Relaxed structures: Sc2CuAl3

Superlattices of Sc2CuAl3 and Ti2CuAl3 were built with (0001) interfaces. Each has n planes of Sc and then n of Ti, and n was varied. Each stands free: its atoms and lattice relaxed, so the two kinds of layer share one in-plane lattice. The two pure crystals are given unstrained, in the same structure.

Sc2CuAl3 (P3m1), relaxed in OFR2 (VASP):
{"group": "P3m1", "cell": {"a": 4.338, "c": 6.453}, "sites": [["Al", "1b", "1/3", "2/3", 0.7768], ["Al", "1c", "2/3", "1/3", 0.2481], ["Al", "1c", "2/3", "1/3", 0.7024], ["Cu", "1b", "1/3", "2/3", 0.1954], ["Sc", "1a", 0, 0, 0.477], ["Sc", "1a", 0, 0, 0.9974]]}

ScTiCuAl3 (P3m1), 1 + 1 superlattice, relaxed in PBEsol (GPAW):
{"group": "P3m1", "cell": {"a": 4.306, "c": 6.064}, "sites": [["Al", "1b", "1/3", "2/3", 0.7701], ["Al", "1c", "2/3", "1/3", 0.2291], ["Al", "1c", "2/3", "1/3", 0.7284], ["Cu", "1b", "1/3", "2/3", 0.1994], ["Sc", "1a", 0, 0, 0.4821], ["Ti", "1a", 0, 0, 0.9879]]}

ScTiCuAl3 (P3m1), 1 + 1 superlattice, relaxed in OFR2 (VASP):
{"group": "P3m1", "cell": {"a": 4.294, "c": 6.102}, "sites": [["Al", "1b", "1/3", "2/3", 0.7723], ["Al", "1c", "2/3", "1/3", 0.228], ["Al", "1c", "2/3", "1/3", 0.7304], ["Cu", "1b", "1/3", "2/3", 0.1952], ["Sc", "1a", 0, 0, 0.4823], ["Ti", "1a", 0, 0, 0.9889]]}

ScTiCuAl3 (P-6m2), 2 + 2 superlattice, relaxed in PBEsol (GPAW):
{"group": "P-6m2", "cell": {"a": 4.324, "c": 11.974}, "sites": [["Al", "1e", "2/3", "1/3", 0], ["Al", "1f", "2/3", "1/3", 0.5], ["Al", "2h", "1/3", "2/3", 0.2715], ["Al", "2i", "2/3", "1/3", 0.2551], ["Cu", "1c", "1/3", "2/3", 0], ["Cu", "1d", "1/3", "2/3", 0.5], ["Sc", "2g", 0, 0, 0.1278], ["Ti", "2g", 0, 0, 0.3823]]}

ScTiCuAl3 (P-6m2), 2 + 2 superlattice, relaxed in OFR2 (VASP):
{"group": "P-6m2", "cell": {"a": 4.316, "c": 12.012}, "sites": [["Al", "1e", "2/3", "1/3", 0], ["Al", "1f", "2/3", "1/3", 0.5], ["Al", "2h", "1/3", "2/3", 0.2728], ["Al", "2i", "2/3", "1/3", 0.2566], ["Cu", "1c", "1/3", "2/3", 0], ["Cu", "1d", "1/3", "2/3", 0.5], ["Sc", "2g", 0, 0, 0.1281], ["Ti", "2g", 0, 0, 0.3829]]}

Ti2CuAl3 (P-6m2), relaxed in PBEsol (GPAW):
{"group": "P-6m2", "cell": {"a": 4.268, "c": 5.732}, "sites": [["Al", "1b", 0, 0, 0.5], ["Al", "1c", "1/3", "2/3", 0], ["Al", "1d", "1/3", "2/3", 0.5], ["Cu", "1a", 0, 0, 0], ["Ti", "2i", "2/3", "1/3", 0.2541]]}

Ti2CuAl3 (P-6m2), relaxed in OFR2 (VASP):
{"group": "P-6m2", "cell": {"a": 4.264, "c": 5.726}, "sites": [["Al", "1b", 0, 0, 0.5], ["Al", "1c", "1/3", "2/3", 0], ["Al", "1d", "1/3", "2/3", 0.5], ["Cu", "1a", 0, 0, 0], ["Ti", "2i", "2/3", "1/3", 0.2539]]}
